Relaxed structures from a DFT study of Ta(NtBu)(NEt2)3 adsorbed on TiN(111), with a full layer of NH in the places of the next N

They can include metastable forms and reference structures, such as a clean host or a free molecule. Learned potentials proposed many of the starting structures, and made any amorphous part.

A slab (C16H58N80O19TaTi76), relaxed in r2SCAN+rVV10 with the first 76 atoms held:
250
Lattice="13.0203 0 0 -6.5102 11.2759 0 0 0 34" pbc="T T F"
O 1.713 0.198 5
O 6.853 0.791 5
O 11.992 1.385 5
O 4.112 1.978 5
O 9.251 2.572 5
O 1.371 3.165 5
O 6.51 3.759 5
O -1.371 4.352 5
O 3.769 4.946 5
O 8.909 5.539 5
O 1.028 6.133 5
O 6.168 6.726 5
O -1.713 7.319 5
O 3.426 7.913 5
O -4.454 8.506 5
O 0.685 9.1 5
O 5.825 9.693 5
O -2.056 10.287 5
O 3.084 10.88 5
Ti 3.426 0.396 5.95
Ti 8.566 0.989 5.95
Ti 0.685 1.583 5.95
Ti 5.825 2.176 5.95
Ti 10.964 2.769 5.95
Ti 3.084 3.363 5.95
Ti 8.223 3.957 5.95
Ti 0.343 4.55 5.95
Ti 5.482 5.143 5.95
Ti -2.398 5.737 5.95
Ti 2.741 6.33 5.95
Ti 7.881 6.924 5.95
Ti 0 7.517 5.95
Ti 5.14 8.111 5.95
Ti -2.741 8.704 5.95
Ti 2.398 9.298 5.95
Ti -5.482 9.891 5.95
Ti -0.343 10.485 5.95
Ti 4.797 11.078 5.95
N 0 0 7.17
N 5.14 0.594 7.17
N 10.279 1.187 7.17
N 2.398 1.78 7.17
N 7.538 2.374 7.17
N -0.343 2.967 7.17
N 4.797 3.561 7.17
N 9.937 4.154 7.17
N 2.056 4.748 7.17
N 7.195 5.341 7.17
N -0.685 5.935 7.17
N 4.454 6.528 7.17
N -3.426 7.122 7.17
N 1.713 7.715 7.17
N 6.853 8.309 7.17
N -1.028 8.902 7.17
N 4.112 9.495 7.17
N -3.769 10.089 7.17
N 1.371 10.682 7.17
Ti 1.713 0.198 8.389
Ti 6.853 0.791 8.389
Ti 11.992 1.385 8.389
Ti 4.112 1.978 8.389
Ti 9.251 2.572 8.389
Ti 1.371 3.165 8.389
Ti 6.51 3.759 8.389
Ti -1.371 4.352 8.389
Ti 3.769 4.946 8.389
Ti 8.909 5.539 8.389
Ti 1.028 6.133 8.389
Ti 6.168 6.726 8.389
Ti -1.713 7.319 8.389
Ti 3.426 7.913 8.389
Ti -4.454 8.506 8.389
Ti 0.685 9.1 8.389
Ti 5.825 9.693 8.389
Ti -2.056 10.287 8.389
Ti 3.084 10.88 8.389
N 3.427 0.396 9.608
N 8.566 0.99 9.609
N 0.686 1.582 9.609
N 5.826 2.177 9.609
N 10.964 2.77 9.609
N 3.084 3.363 9.609
N 8.223 3.957 9.61
N 0.343 4.55 9.61
N 5.483 5.144 9.611
N -2.398 5.737 9.61
N 2.742 6.331 9.61
N 7.881 6.923 9.61
N 0.001 7.517 9.61
N 5.14 8.11 9.61
N -2.74 8.704 9.609
N 2.399 9.297 9.61
N -5.482 9.89 9.609
N -0.342 10.484 9.609
N 4.798 11.078 9.609
Ti 0.001 0 10.831
Ti 5.14 0.593 10.828
Ti 10.281 1.185 10.831
Ti 2.401 1.78 10.831
Ti 7.541 2.374 10.834
Ti -0.339 2.965 10.828
Ti 4.798 3.562 10.829
Ti 9.936 4.155 10.832
Ti 2.058 4.748 10.834
Ti 7.198 5.341 10.836
Ti -0.682 5.936 10.831
Ti 4.457 6.529 10.832
Ti -3.425 7.122 10.834
Ti 1.715 7.715 10.835
Ti 6.853 8.309 10.831
Ti -1.025 8.902 10.832
Ti 4.114 9.495 10.831
Ti -3.767 10.088 10.827
Ti 1.373 10.682 10.828
N 1.714 0.198 12.048
N 6.854 0.79 12.047
N 11.995 1.383 12.049
N 4.113 1.977 12.047
N 1.369 3.163 12.049
N -1.369 4.353 12.044
N -4.455 8.506 12.048
N -2.055 10.288 12.046
N 3.085 10.879 12.049
N 9.249 2.572 12.051
N 6.512 3.76 12.053
N 3.77 4.946 12.05
N 8.909 5.537 12.056
N 1.027 6.133 12.055
N 6.168 6.726 12.053
N -1.709 7.319 12.052
N 3.428 7.911 12.052
N 0.685 9.099 12.051
N 5.825 9.691 12.05
Ti 3.428 0.394 13.278
Ti 8.569 0.989 13.282
Ti 0.683 1.585 13.289
Ti 5.822 2.176 13.276
Ti 10.963 2.765 13.268
Ti 3.084 3.359 13.274
Ti 8.227 3.958 13.301
Ti 0.342 4.549 13.283
Ti 5.479 5.141 13.283
Ti -2.399 5.741 13.283
Ti 2.74 6.33 13.288
Ti 7.882 6.925 13.285
Ti -0.002 7.515 13.298
Ti 5.14 8.109 13.287
Ti -2.739 8.709 13.274
Ti 2.4 9.3 13.279
Ti -5.477 9.888 13.275
Ti -0.339 10.487 13.28
Ti 4.802 11.075 13.282
N 10.28 1.187 14.35
N 2.4 1.779 14.349
N 7.534 2.369 14.347
N -0.35 2.969 14.349
N 2.057 4.742 14.348
N -3.425 7.128 14.347
N 5.14 0.593 14.353
N 4.795 3.558 14.354
N 9.945 4.152 14.351
N 7.195 5.341 14.362
N -0.689 5.93 14.364
N 4.453 6.526 14.36
N 1.716 7.718 14.351
N 6.855 8.309 14.357
N -1.03 8.907 14.352
N 4.113 9.496 14.358
N -3.767 10.089 14.354
N 1.372 10.683 14.356
N -6.507 11.275 14.353
H 5.141 0.588 15.368
H 10.31 1.159 15.363
H 2.416 1.767 15.363
H 7.501 2.331 15.358
H -0.404 2.98 15.361
H 4.791 3.556 15.369
H 10.043 4.132 15.36
H 2.081 4.686 15.36
H 7.167 5.377 15.375
H -0.687 5.863 15.379
H 4.444 6.522 15.375
H -3.396 7.16 15.359
H 1.742 7.751 15.363
H 6.852 8.311 15.372
H -1.047 8.943 15.365
H 4.113 9.501 15.373
H -3.76 10.088 15.369
H 1.376 10.679 15.371
H -6.462 11.224 15.365
H 9.279 5.471 16.663
H 1.949 6.108 16.749
H -0.102 7.581 16.662
H 0.703 1.73 16.811
H 9.228 2.713 16.782
H 0.988 3.454 16.948
H 11.948 0.466 17.027
H 7.847 3.778 17.02
H -2.551 6.497 17.448
H 3.035 2.131 17.465
C 0.909 2.534 17.532
C 8.496 3.055 17.518
H 0.798 8.829 17.544
C 9.628 5.827 17.642
H 2.844 7.306 17.7
H 8.21 7.449 17.692
C 0.153 7.952 17.657
H 10.514 1.175 17.763
H 7.879 2.203 17.815
C 2.158 6.455 17.763
C 11.433 0.627 17.977
C 2.248 2.266 18.213
H -0.767 8.261 18.16
H 2.654 5.65 18.311
C 8.497 6.597 18.314
N 10.145 4.718 18.436
H 4.652 10.924 18.381
N -0.216 2.676 18.454
N -0.014 5.708 18.536
H 7.606 5.979 18.45
C 0.853 6.851 18.463
C 9.177 3.664 18.735
H 2.222 1.365 18.83
H 2.53 3.105 18.85
C -0.716 1.4 18.964
Ta -1.045 4.374 19.12
H 0.129 0.769 19.276
H 9.699 2.869 19.29
H 8.806 6.971 19.292
H 8.408 4.038 19.427
H 1.779 8.265 19.838
H 11.731 1.589 19.881
C 1.158 7.366 19.875
H 0.228 7.603 20.396
H 1.688 6.605 20.451
H 1.523 4.258 20.551
N -1.17 4.358 21.134
H 1.018 2.692 21.187
H 9.763 4.495 21.165
H -2.398 6.837 21.198
C 1.205 3.733 21.455
C -2.408 4.762 21.798
C -0.034 4.378 22.047
C -2.489 6.253 22.117
H 2.031 3.767 22.168
H 0.211 5.407 22.35
H -3.445 6.496 22.588
H 10.502 4.181 22.727
H -1.695 6.565 22.797
H -0.315 3.844 22.968

A slab (C16H58N80O19TaTi76), relaxed in r2SCAN+rVV10 with the first 76 atoms held:
250
Lattice="13.0203 0 0 -6.5102 11.2759 0 0 0 34" pbc="T T F"
O 1.713 0.198 5
O 6.853 0.791 5
O 11.992 1.385 5
O 4.112 1.978 5
O 9.251 2.572 5
O 1.371 3.165 5
O 6.51 3.759 5
O -1.371 4.352 5
O 3.769 4.946 5
O 8.909 5.539 5
O 1.028 6.133 5
O 6.168 6.726 5
O -1.713 7.319 5
O 3.426 7.913 5
O -4.454 8.506 5
O 0.685 9.1 5
O 5.825 9.693 5
O -2.056 10.287 5
O 3.084 10.88 5
Ti 3.426 0.396 5.95
Ti 8.566 0.989 5.95
Ti 0.685 1.583 5.95
Ti 5.825 2.176 5.95
Ti 10.964 2.769 5.95
Ti 3.084 3.363 5.95
Ti 8.223 3.957 5.95
Ti 0.343 4.55 5.95
Ti 5.482 5.143 5.95
Ti -2.398 5.737 5.95
Ti 2.741 6.33 5.95
Ti 7.881 6.924 5.95
Ti 0 7.517 5.95
Ti 5.14 8.111 5.95
Ti -2.741 8.704 5.95
Ti 2.398 9.298 5.95
Ti -5.482 9.891 5.95
Ti -0.343 10.485 5.95
Ti 4.797 11.078 5.95
N 0 0 7.17
N 5.14 0.594 7.17
N 10.279 1.187 7.17
N 2.398 1.78 7.17
N 7.538 2.374 7.17
N -0.343 2.967 7.17
N 4.797 3.561 7.17
N 9.937 4.154 7.17
N 2.056 4.748 7.17
N 7.195 5.341 7.17
N -0.685 5.935 7.17
N 4.454 6.528 7.17
N -3.426 7.122 7.17
N 1.713 7.715 7.17
N 6.853 8.309 7.17
N -1.028 8.902 7.17
N 4.112 9.495 7.17
N -3.769 10.089 7.17
N 1.371 10.682 7.17
Ti 1.713 0.198 8.389
Ti 6.853 0.791 8.389
Ti 11.992 1.385 8.389
Ti 4.112 1.978 8.389
Ti 9.251 2.572 8.389
Ti 1.371 3.165 8.389
Ti 6.51 3.759 8.389
Ti -1.371 4.352 8.389
Ti 3.769 4.946 8.389
Ti 8.909 5.539 8.389
Ti 1.028 6.133 8.389
Ti 6.168 6.726 8.389
Ti -1.713 7.319 8.389
Ti 3.426 7.913 8.389
Ti -4.454 8.506 8.389
Ti 0.685 9.1 8.389
Ti 5.825 9.693 8.389
Ti -2.056 10.287 8.389
Ti 3.084 10.88 8.389
N 3.427 0.396 9.609
N 8.567 0.989 9.61
N 0.686 1.583 9.61
N 5.826 2.176 9.609
N 10.965 2.77 9.61
N 3.083 3.363 9.609
N 8.224 3.957 9.61
N 0.343 4.551 9.61
N 5.483 5.144 9.609
N -2.398 5.737 9.61
N 2.741 6.331 9.609
N 7.882 6.924 9.609
N 0.001 7.518 9.61
N 5.14 8.112 9.61
N -2.74 8.704 9.609
N 2.399 9.299 9.61
N -5.482 9.892 9.61
N -0.342 10.484 9.609
N 4.798 11.079 9.61
Ti 0.001 0.002 10.834
Ti 5.142 0.593 10.832
Ti 10.281 1.187 10.834
Ti 2.401 1.78 10.831
Ti 7.54 2.374 10.83
Ti -0.339 2.967 10.832
Ti 4.798 3.56 10.826
Ti 9.936 4.156 10.832
Ti 2.058 4.749 10.832
Ti 7.198 5.342 10.834
Ti -0.683 5.936 10.832
Ti 4.458 6.531 10.827
Ti -3.425 7.123 10.834
Ti 1.715 7.716 10.833
Ti 6.854 8.31 10.829
Ti -1.026 8.903 10.833
Ti 4.113 9.497 10.833
Ti -3.766 10.089 10.828
Ti 1.373 10.683 10.832
N 1.714 0.198 12.049
N 6.853 0.791 12.05
N 4.113 1.979 12.047
N 9.25 2.574 12.05
N 6.511 3.757 12.049
N -1.369 4.355 12.049
N 3.771 4.946 12.045
N 6.167 6.728 12.048
N 3.427 7.915 12.05
N -4.455 8.507 12.048
N 11.995 1.385 12.053
N 1.37 3.164 12.052
N 8.909 5.538 12.055
N 1.027 6.134 12.051
N -1.712 7.319 12.052
N 0.686 9.101 12.053
N 5.825 9.694 12.051
N -2.055 10.287 12.05
N 3.085 10.88 12.053
Ti 3.428 0.393 13.278
Ti 8.565 0.991 13.278
Ti 0.686 1.588 13.292
Ti 5.824 2.178 13.279
Ti 10.97 2.77 13.274
Ti 3.084 3.359 13.278
Ti 8.228 3.956 13.293
Ti 0.346 4.553 13.287
Ti 5.475 5.142 13.274
Ti -2.401 5.74 13.286
Ti 2.741 6.337 13.277
Ti 7.878 6.922 13.282
Ti 0.001 7.517 13.29
Ti 5.142 8.111 13.282
Ti -2.738 8.708 13.278
Ti 2.399 9.303 13.286
Ti -5.478 9.888 13.277
Ti -0.341 10.486 13.286
Ti 4.798 11.081 13.293
N 10.28 1.191 14.348
N 2.061 4.75 14.338
N 7.188 5.341 14.342
N -3.429 7.126 14.35
N -6.505 11.273 14.348
N 5.14 0.595 14.354
N 2.401 1.778 14.354
N 7.539 2.374 14.358
N -0.343 2.971 14.358
N 4.796 3.562 14.354
N 9.942 4.153 14.356
N -0.685 5.933 14.358
N 4.453 6.527 14.354
N 1.716 7.716 14.356
N 6.855 8.308 14.357
N -1.028 8.903 14.358
N 4.114 9.497 14.36
N -3.769 10.088 14.356
N 1.371 10.685 14.358
H 2.124 4.764 15.347
H 5.139 0.595 15.369
H 10.236 1.236 15.359
H 2.432 1.751 15.368
H 7.506 2.35 15.372
H -0.366 2.999 15.373
H 4.79 3.55 15.368
H 10.005 4.124 15.368
H 7.134 5.319 15.352
H -0.709 5.909 15.372
H 4.455 6.524 15.368
H -3.455 7.189 15.361
H 1.728 7.716 15.37
H 6.855 8.314 15.372
H -1.017 8.901 15.373
H 4.125 9.479 15.375
H -3.763 10.09 15.371
H 1.373 10.691 15.373
H -6.473 11.255 15.36
H 11.735 0.85 16.677
H -2.723 5.925 16.704
H 1.888 3.324 16.762
H 1.089 5.802 16.767
H 8.552 3.782 16.92
H 8.099 5.479 17.047
H 3.246 11.2 17.195
H 8.97 1.501 17.314
H 0.072 1.746 17.323
H -5.961 10.622 17.431
H 3.419 3.836 17.501
H 2.65 6.247 17.485
C 12.281 1.073 17.605
C 8.144 4.537 17.596
H -2.685 8.257 17.56
C 2.391 3.522 17.711
C 1.63 5.919 17.709
C -2.365 6.133 17.722
H -1.282 6.247 17.65
C 9.295 0.63 17.89
H 7.123 4.251 17.861
H -4.073 7.403 18.229
C -2.98 7.436 18.219
C 6.361 11.053 18.155
H 8.411 0.146 18.312
H 2.421 2.591 18.283
H 1.135 6.7 18.292
H 5.594 10.3 18.351
N 11.425 1.795 18.541
C 1.632 4.6 18.496
N -2.612 4.982 18.585
N 0.279 4.169 18.686
C 9.001 4.686 18.844
C 10.259 1.044 18.999
H -6.115 11.236 19.083
H -2.639 7.667 19.23
Ta -1.321 3.641 19.265
H 8.948 3.756 19.43
H 8.565 5.46 19.493
H 10.575 0.149 19.556
H 9.722 1.658 19.732
H 3.333 5.184 19.728
C 2.308 4.823 19.855
H 2.338 3.89 20.422
H 1.747 5.558 20.434
H 0.736 2.065 20.591
N -1.419 3.634 21.281
H -0.493 1.05 21.352
H 9.869 4.802 21.362
H -1.232 6.392 21.447
C 0.25 1.827 21.542
C -2.279 4.581 21.984
C -0.399 3.059 22.149
H 1.012 1.426 22.214
C -1.597 5.897 22.35
H 0.383 3.795 22.388
H 10.356 4.101 22.896
H -2.297 6.567 22.853
H -0.749 5.738 23.017
H -0.868 2.784 23.106

A slab (C16H58N80O19TaTi76), relaxed in r2SCAN+rVV10 with the first 76 atoms held:
250
Lattice="13.0203 0 0 -6.5102 11.2759 0 0 0 34" pbc="T T F"
O 1.713 0.198 5
O 6.853 0.791 5
O 11.992 1.385 5
O 4.112 1.978 5
O 9.251 2.572 5
O 1.371 3.165 5
O 6.51 3.759 5
O -1.371 4.352 5
O 3.769 4.946 5
O 8.909 5.539 5
O 1.028 6.133 5
O 6.168 6.726 5
O -1.713 7.319 5
O 3.426 7.913 5
O -4.454 8.506 5
O 0.685 9.1 5
O 5.825 9.693 5
O -2.056 10.287 5
O 3.084 10.88 5
Ti 3.426 0.396 5.95
Ti 8.566 0.989 5.95
Ti 0.685 1.583 5.95
Ti 5.825 2.176 5.95
Ti 10.964 2.769 5.95
Ti 3.084 3.363 5.95
Ti 8.223 3.957 5.95
Ti 0.343 4.55 5.95
Ti 5.482 5.143 5.95
Ti -2.398 5.737 5.95
Ti 2.741 6.33 5.95
Ti 7.881 6.924 5.95
Ti 0 7.517 5.95
Ti 5.14 8.111 5.95
Ti -2.741 8.704 5.95
Ti 2.398 9.298 5.95
Ti -5.482 9.891 5.95
Ti -0.343 10.485 5.95
Ti 4.797 11.078 5.95
N 0 0 7.17
N 5.14 0.594 7.17
N 10.279 1.187 7.17
N 2.398 1.78 7.17
N 7.538 2.374 7.17
N -0.343 2.967 7.17
N 4.797 3.561 7.17
N 9.937 4.154 7.17
N 2.056 4.748 7.17
N 7.195 5.341 7.17
N -0.685 5.935 7.17
N 4.454 6.528 7.17
N -3.426 7.122 7.17
N 1.713 7.715 7.17
N 6.853 8.309 7.17
N -1.028 8.902 7.17
N 4.112 9.495 7.17
N -3.769 10.089 7.17
N 1.371 10.682 7.17
Ti 1.713 0.198 8.389
Ti 6.853 0.791 8.389
Ti 11.992 1.385 8.389
Ti 4.112 1.978 8.389
Ti 9.251 2.572 8.389
Ti 1.371 3.165 8.389
Ti 6.51 3.759 8.389
Ti -1.371 4.352 8.389
Ti 3.769 4.946 8.389
Ti 8.909 5.539 8.389
Ti 1.028 6.133 8.389
Ti 6.168 6.726 8.389
Ti -1.713 7.319 8.389
Ti 3.426 7.913 8.389
Ti -4.454 8.506 8.389
Ti 0.685 9.1 8.389
Ti 5.825 9.693 8.389
Ti -2.056 10.287 8.389
Ti 3.084 10.88 8.389
N 3.426 0.396 9.611
N 8.566 0.99 9.609
N 0.686 1.583 9.611
N 5.826 2.176 9.61
N 10.966 2.77 9.61
N 3.084 3.362 9.61
N 8.224 3.957 9.609
N 0.343 4.55 9.61
N 5.483 5.143 9.61
N -2.398 5.737 9.61
N 2.741 6.33 9.609
N 7.882 6.923 9.609
N 0 7.518 9.61
N 5.141 8.11 9.608
N -2.74 8.704 9.61
N 2.399 9.298 9.609
N -5.481 9.891 9.61
N -0.342 10.484 9.61
N 4.799 11.078 9.609
Ti 0.004 0 10.832
Ti 5.141 0.595 10.829
Ti 10.281 1.187 10.83
Ti 2.4 1.78 10.837
Ti 7.542 2.374 10.835
Ti -0.339 2.967 10.832
Ti 4.798 3.561 10.829
Ti 9.937 4.153 10.83
Ti 2.057 4.748 10.835
Ti 7.198 5.34 10.831
Ti -0.683 5.937 10.831
Ti 4.458 6.528 10.828
Ti -3.426 7.122 10.832
Ti 1.714 7.716 10.831
Ti 6.854 8.31 10.83
Ti -1.027 8.902 10.835
Ti 4.114 9.493 10.827
Ti -3.766 10.088 10.832
Ti 1.373 10.683 10.828
N 6.854 0.79 12.048
N 11.996 1.385 12.049
N -1.369 4.351 12.047
N 3.771 4.945 12.048
N 8.908 5.537 12.049
N 6.168 6.726 12.048
N 3.429 7.914 12.047
N 5.827 9.691 12.047
N 3.083 10.879 12.046
N 1.713 0.198 12.055
N 4.112 1.978 12.051
N 9.251 2.572 12.053
N 1.369 3.163 12.057
N 6.511 3.759 12.051
N 1.026 6.134 12.052
N -1.711 7.32 12.053
N -4.453 8.506 12.05
N 0.687 9.099 12.05
N -2.056 10.287 12.051
Ti 3.429 0.391 13.284
Ti 8.567 0.99 13.282
Ti 0.683 1.585 13.301
Ti 5.821 2.177 13.279
Ti 10.959 2.767 13.278
Ti 3.084 3.362 13.284
Ti 8.227 3.96 13.295
Ti 0.343 4.549 13.289
Ti 5.481 5.143 13.28
Ti -2.397 5.738 13.272
Ti 2.745 6.334 13.272
Ti 7.88 6.925 13.277
Ti 0.003 7.513 13.296
Ti 5.141 8.111 13.283
Ti -2.739 8.701 13.29
Ti 2.4 9.301 13.28
Ti -5.478 9.89 13.282
Ti -0.339 10.488 13.277
Ti 4.801 11.073 13.268
N 10.282 1.181 14.345
N 7.535 2.374 14.347
N 2.062 4.752 14.34
N -3.428 7.117 14.35
N -1.025 8.905 14.348
N 5.142 0.593 14.355
N 2.4 1.78 14.361
N -0.35 2.968 14.358
N 4.797 3.561 14.357
N 9.941 4.155 14.357
N 7.194 5.344 14.354
N -0.686 5.931 14.362
N 4.454 6.528 14.355
N 1.72 7.715 14.352
N 6.854 8.307 14.355
N 4.113 9.497 14.353
N -3.767 10.087 14.359
N 1.373 10.684 14.356
N 6.507 11.272 14.354
H 5.148 0.59 15.37
H 10.323 1.102 15.354
H 2.444 1.771 15.375
H 7.531 2.36 15.359
H -0.431 2.992 15.368
H 4.805 3.557 15.372
H 10.013 4.186 15.37
H 2.078 4.79 15.351
H 7.17 5.367 15.368
H -0.747 5.908 15.377
H 4.452 6.532 15.369
H -3.457 7.059 15.362
H 1.768 7.721 15.365
H 6.864 8.304 15.37
H -1.012 8.954 15.359
H 4.117 9.494 15.368
H -3.764 10.073 15.374
H 1.378 10.679 15.37
H 6.492 11.234 15.367
H 1.072 3.442 16.675
H 0.108 7.658 16.684
H -2.396 8.128 16.734
H 9.481 2.215 16.778
H 8.424 4.462 16.819
H 0.48 1.394 16.965
H 0.678 5.105 17.059
H 11.783 1.479 17.354
H 7.818 2.258 17.367
H 3.096 4.606 17.376
C 0.988 4.156 17.505
H 9.03 5.944 17.541
H 0.402 9.18 17.547
C 8.847 2.019 17.645
H -2.11 9.636 17.62
C 0.191 8.113 17.673
C -2.277 8.56 17.73
C -0.243 1.323 17.781
C 8.615 4.963 17.779
H 8.885 0.953 17.878
H 6.601 5.726 17.934
C 2.366 4.326 18.142
H 12.83 0.308 18.183
H 1.033 7.651 18.195
H -3.205 8.408 18.287
N -0.065 3.74 18.426
N 9.632 4.237 18.53
C 7.297 5.127 18.528
C -1.105 7.893 18.462
H 2.721 3.403 18.605
N -1.354 6.483 18.56
H 6.815 4.166 18.723
C 9.293 2.848 18.843
C 0.043 2.352 18.871
H 2.354 5.107 18.904
Ta -1.592 4.815 19.146
H 1.038 2.165 19.299
H 10.177 2.377 19.298
H 7.454 5.629 19.485
H 8.513 2.807 19.618
H -0.655 2.202 19.705
H -0.817 9.582 19.807
C -0.972 8.501 19.864
H -0.126 8.057 20.392
H -1.878 8.308 20.443
H 0.804 5.895 20.476
H 1.112 4.286 21.132
N -1.602 4.737 21.164
H 9.517 3.873 21.265
C 0.8 5.299 21.392
H 9.178 6.347 21.362
C 10.167 4.497 21.881
C -0.576 5.299 22.032
H 1.537 5.729 22.074
C 9.407 5.767 22.259
H -0.829 6.328 22.329
H 10.385 3.917 22.791
H 8.468 5.519 22.76
H -3.034 6.4 22.932
H -0.543 4.71 22.962
